Relaxed surfaces of MgHo4S7 (C2/m)

Miller indices refer to the conventional cell with roughly a = 12.4 Å, b = 3.8 Å, c = 11.3 Å, beta = 105.1°. A slab's termination, or an adsorbate's site, needn't be the most stable one. Unless it was free, the lattice is the bulk crystal's, which may come from another functional.

A (001) slab (4 Ho, 1 Mg and 7 S atoms), relaxed in r2SCAN+rVV10 with the first 4 atoms held:
12
Lattice="3.7832 0 0 -1.8916 6.2275 0 0 0 24.7605" pbc="T T F"
S 0 4.241 10.887
S 0 1.088 12.534
Ho 1.892 2.999 12.883
S 0 4.46 14.259
S 1.892 4.82 7.724
Ho 0 3.247 8.461
S 1.892 1.426 9.12
Ho 1.892 6.083 10.173
Mg 1.892 6.204 15.046
S 1.892 1.682 15.503
Ho 0 3.39 16.589
S 1.892 4.994 17.318

A (31-1) slab (16 Ho, 4 Mg and 28 S atoms), relaxed in r2SCAN+rVV10:
48
Lattice="8.4253 0 0 3.7135 11.098 0 0 0 25.5058" pbc="T T F"
S 5.077 2.414 7.435
Ho 2.507 2.391 8.238
S 8.563 0.828 8.332
S 8.573 4.117 8.314
Ho 5.98 4.651 8.392
S 3.36 5.378 8.489
Mg 5.869 0.381 8.706
Ho 9.427 6.634 8.854
S 6.78 7.291 8.866
S 7.073 10.95 8.861
S 10.519 9.086 9.237
Ho 4.813 9.701 9.408
Ho 8.225 2.336 10.604
S 2.486 2.675 10.792
S 6.054 4.298 11.019
Ho 3.486 5.05 11.13
S 5.936 0.964 11.179
Mg 3.392 0.412 11.359
S 9.436 6.118 11.406
Ho 6.863 6.942 11.516
S 4.446 10.994 11.634
S 4.299 7.622 11.696
Ho 10.523 9.552 12.012
S 7.858 9.27 12.208
S 8.391 2.867 13.298
Ho 5.725 2.585 13.493
S 3.525 4.515 13.81
S 3.377 1.143 13.871
Ho 9.385 5.195 13.99
Mg 0.718 0.627 14.147
S 6.812 6.019 14.1
S 6.599 0.075 14.327
Ho 4.337 7.087 14.375
S 10.195 7.839 14.487
S 5.337 9.462 14.714
Ho 8.024 9.801 14.901
Ho 3.01 2.436 16.098
S 5.729 3.051 16.269
S 0.75 1.187 16.645
S 9.468 4.846 16.64
Ho 6.821 5.503 16.651
Mg 6.666 0.658 16.8
S 4.463 6.759 17.017
Ho 10.268 7.486 17.114
S 3.972 0.211 17.173
S 7.676 8.02 17.191
Ho 5.317 9.746 17.268
S 11.172 9.723 18.071

A (20-3) slab (24 Ho, 6 Mg and 42 S atoms), relaxed in r2SCAN+rVV10 with the first 26 atoms held:
72
Lattice="7.5664 0 0 1.8916 19.2539 0 0 0 26.0789" pbc="T T F"
S 1.892 1.983 11.25
S 5.675 1.983 11.25
S 1.892 18.04 11.529
S 5.675 18.04 11.529
S 3.783 14.577 11.949
S 7.566 14.577 11.949
S 3.783 10.827 12.477
S 7.566 10.827 12.477
Ho 1.892 12.813 12.762
Ho 5.675 12.813 12.762
Ho 3.783 1.19 12.992
Ho 7.566 1.19 12.992
Mg 1.892 9.062 13.039
Mg 5.675 9.062 13.039
Ho 3.783 16.934 13.087
Ho 7.566 16.934 13.087
Ho 1.892 5.311 13.317
Ho 5.675 5.311 13.317
S 3.783 7.298 13.602
S 7.566 7.298 13.602
S 3.783 3.547 14.13
S 7.566 3.547 14.13
S 1.892 0.084 14.549
S 5.675 0.084 14.549
S 1.892 16.141 14.829
S 5.675 16.141 14.829
S 1.885 3.993 8.056
S 5.682 3.992 8.055
S 7.564 7.72 8.131
S 7.564 0.247 8.282
S 3.787 0.292 8.334
S 1.891 15.918 8.781
S 5.676 15.926 8.778
Ho 7.567 2.656 9.325
Ho 3.79 17.976 9.312
Ho 7.561 17.962 9.313
Ho 3.784 2.745 9.37
Ho 1.74 6.202 9.422
Ho 5.82 6.202 9.42
Mg 7.57 14.341 9.483
Mg 3.782 14.402 9.477
S 1.811 12.302 9.701
S 5.753 12.306 9.699
Ho 7.566 10.032 9.803
Ho 3.783 10.574 9.974
S 2.08 8.609 10.581
S 5.485 8.609 10.582
S 3.781 5.24 11.001
S 7.563 5.148 11.069
S 7.569 12.976 15.01
S 3.785 12.884 15.078
S 2.081 9.515 15.497
S 5.487 9.515 15.497
Ho 3.784 7.55 16.105
Ho 7.567 8.093 16.276
S 1.814 5.818 16.379
S 5.756 5.823 16.378
Mg 3.784 3.722 16.602
Mg 7.563 3.783 16.595
Ho 1.746 11.922 16.659
Ho 5.827 11.922 16.657
Ho 3.782 15.38 16.709
Ho 3.776 0.148 16.767
Ho 7.572 0.162 16.766
Ho 7.566 15.468 16.754
S 1.89 2.198 17.3
S 5.675 2.207 17.298
S 3.78 17.832 17.745
S 7.569 17.877 17.797
S 7.569 10.404 17.948
S 1.884 14.133 18.024
S 5.682 14.132 18.023

A (10-1) slab (24 Ho, 6 Mg and 42 S atoms), relaxed in r2SCAN+rVV10 with the first 28 atoms held:
72
Lattice="7.5664 0 0 0 14.6036 0 0 0 29.4986" pbc="T T F"
S 1.892 3.239 12.39
S 5.675 3.239 12.39
Mg 1.892 10.541 12.39
Mg 5.675 10.541 12.39
S 0 0.208 13.444
S 3.783 0.208 13.444
S 0 8.968 13.367
S 3.783 8.968 13.367
Ho 1.892 6.972 13.578
Ho 5.675 6.972 13.578
Ho 0 2.897 14.273
Ho 3.783 2.897 14.273
S 1.892 11.557 14.7
S 5.675 11.557 14.7
S 0 5.461 14.798
S 3.783 5.461 14.798
Ho 1.892 14.121 15.225
Ho 5.675 14.121 15.225
Ho 0 10.046 15.921
Ho 3.783 10.046 15.921
S 1.892 2.207 16.054
S 5.675 2.207 16.054
S 1.892 8.05 16.131
S 5.675 8.05 16.131
Mg 0 6.478 17.109
Mg 3.783 6.478 17.109
S 0 13.779 17.109
S 3.783 13.779 17.109
S 1.739 12.021 7.614
S 7.537 7.883 7.903
Mg 0.272 13.749 8.199
S 5.765 12.649 8.459
S 1.88 4.346 8.766
S 5.677 4.353 8.768
Ho 7.552 10.43 8.943
Ho 3.713 11.222 9.156
Ho 1.744 6.847 9.549
Ho 5.782 6.855 9.565
S 0.096 0.893 9.826
S 3.739 0.891 9.934
S 5.411 9.425 10.148
S 2.052 9.394 10.192
Ho 3.781 3.552 10.383
Ho 7.56 3.553 10.385
Ho 5.676 14.104 11.059
S 3.764 6.262 11.306
S 0.114 12.126 11.288
S 7.555 6.228 11.385
S 3.725 12.252 11.518
Ho 1.93 14.343 11.465
Ho 7.528 2.676 18.033
S 5.733 4.766 17.98
S 1.903 10.79 18.113
S 1.778 4.892 18.211
S 5.694 10.756 18.193
Ho 3.782 2.914 18.439
Ho 1.898 13.465 19.114
Ho 5.677 13.466 19.116
S 7.406 7.624 19.306
S 4.047 7.593 19.351
S 5.719 1.523 19.565
S 1.795 1.522 19.672
Ho 0.148 10.171 19.95
Ho 3.676 10.163 19.934
Ho 5.745 5.796 20.343
Ho 1.906 6.588 20.555
S 0.012 12.672 20.732
S 3.781 12.665 20.731
S 3.693 4.369 21.039
Mg 1.619 3.269 21.3
S 1.921 9.135 21.596
S 0.152 4.998 21.884
